Relaxed structures: KTa0.75Sb0.25O3/YInO3 on YInO3(001)

Each layer is strained to the substrate's lattice, and an alloy is one ordered cell. In a superlattice, the layers' middles were held while the interfaces relaxed.

Bulk KTa0.75Sb0.25O3, strained in its (001) plane, started from a⁻a⁻c⁻ tilts (KTa0.75Sb0.25O3), relaxed in r2SCAN:
{"group": "P4/mmm", "cell": {"a": 5.676, "c": 7.942}, "sites": [["K", "4i", 0, 0.5, 0.2497], ["O", "2g", 0, 0, 0.2499], ["O", "2h", 0.5, 0.5, 0.2499], ["O", "4j", 0.25, 0.25, 0], ["O", "4k", 0.2497, 0.2497, 0.5], ["Sb", "1d", 0.5, 0.5, 0.5], ["Ta", "1a", 0, 0, 0], ["Ta", "1b", 0, 0, 0.5], ["Ta", "1c", 0.5, 0.5, 0]]}

A superlattice of the two layers (13 In, 11 K, 72 O, 3 Sb, 8 Ta and 13 Y atoms), relaxed in r2SCAN:
120
Lattice="5.676 0 0 0 5.676 0 -0.0002 -0.0004 48.0873" pbc="T T T"
O 3.953 0.961 0.042
O 4.732 3.907 0.039
O 0.116 0.002 1.929
K 0.013 2.774 2.067
O 2.719 2.835 2.053
K 2.803 5.627 2.067
O 1.408 1.385 4.037
O 4.262 1.389 3.964
Sb 2.831 2.818 3.971
O 1.397 4.248 4.037
O 4.265 4.252 3.963
Ta 0.007 5.654 3.992
O 2.855 2.831 5.961
K 5.671 2.827 5.965
K 2.842 5.667 5.965
O 5.656 5.668 5.965
Ta 0 0 7.942
O 1.419 1.419 7.942
O 4.257 1.419 7.942
Ta 2.838 2.838 7.942
O 1.419 4.257 7.942
O 4.257 4.257 7.942
O 0 0 9.927
K 2.838 0 9.925
K 0 2.838 9.925
O 2.838 2.838 9.926
Ta 0 0 11.913
O 1.417 1.417 11.913
O 4.259 1.417 11.913
Sb 2.838 2.838 11.913
O 1.417 4.259 11.913
O 4.259 4.259 11.912
O 0 0 13.898
K 2.838 0 13.9
K 0 2.838 13.9
O 2.838 2.838 13.899
O 1.433 4.256 15.839
O 1.436 1.424 15.851
O 4.268 1.424 15.918
Ta 2.782 2.839 15.866
O 4.268 4.258 15.907
Ta 5.635 5.672 15.889
K 2.81 0.006 17.831
K 0.003 2.83 17.82
O 2.706 2.867 17.874
O 0.121 5.664 17.85
O 4.236 1.371 19.626
O 4.359 4.21 19.645
Sb 2.878 2.893 19.83
Ta 5.614 0.034 19.865
O 1.447 1.416 20.041
O 1.594 4.422 20.123
O 3.214 2.635 21.7
O 5.155 5.667 21.74
Y 2.801 0.359 21.936
K 0.06 2.987 21.878
O 1.407 1.508 23.298
O 2.038 4.678 23.449
In 2.874 2.831 23.915
In 0.163 5.604 23.902
O 4.103 1.126 24.325
O 4.657 3.945 24.472
Y 3.011 5.364 25.761
O 0.874 0.387 25.924
Y 5.601 2.492 25.91
O 2.062 3.241 25.901
O 3.976 1.116 27.208
O 4.618 3.924 27.312
In 2.861 2.846 27.9
In 0.02 5.672 27.9
O 1.111 1.741 28.499
O 1.738 4.556 28.549
Y 2.728 0.327 29.926
O 3.659 2.437 29.911
Y 0.121 3.174 29.904
O 4.864 5.288 29.915
O 1.08 1.756 31.344
O 1.758 4.594 31.344
In 0 0 31.935
In 2.838 2.838 31.935
O 3.918 1.082 32.526
O 4.596 3.92 32.526
O 0.806 0.392 33.954
Y 5.575 2.508 33.954
O 2.032 3.23 33.954
Y 2.939 5.346 33.954
O 3.918 1.082 35.382
O 4.596 3.92 35.382
In 0 0 35.973
In 2.838 2.838 35.973
O 1.08 1.756 36.564
O 1.758 4.594 36.564
Y 2.737 0.329 37.992
O 3.644 2.446 37.992
Y 0.101 3.167 37.992
O 4.87 5.284 37.992
O 1.069 1.772 39.429
O 1.74 4.592 39.406
In 5.674 0.011 40.005
In 2.834 2.851 40.007
O 3.918 1.101 40.594
O 4.562 3.965 40.652
O 0.841 0.418 42.006
Y 5.568 2.518 42.022
O 2.037 3.245 42.025
Y 2.961 5.365 42.048
O 3.993 1.114 43.419
O 4.689 3.892 43.541
In 0.075 0.013 44.013
In 2.84 2.844 44.013
O 1.871 4.661 44.575
O 1.132 1.751 44.695
O 3.564 2.508 46.011
O 5.018 5.39 46.043
Y 2.751 0.351 46.099
Y 0.038 3.155 46.068
O 1.587 4.521 47.5
O 1.098 1.527 47.552
In 2.875 2.874 48.056
Ta 5.562 5.656 48.067
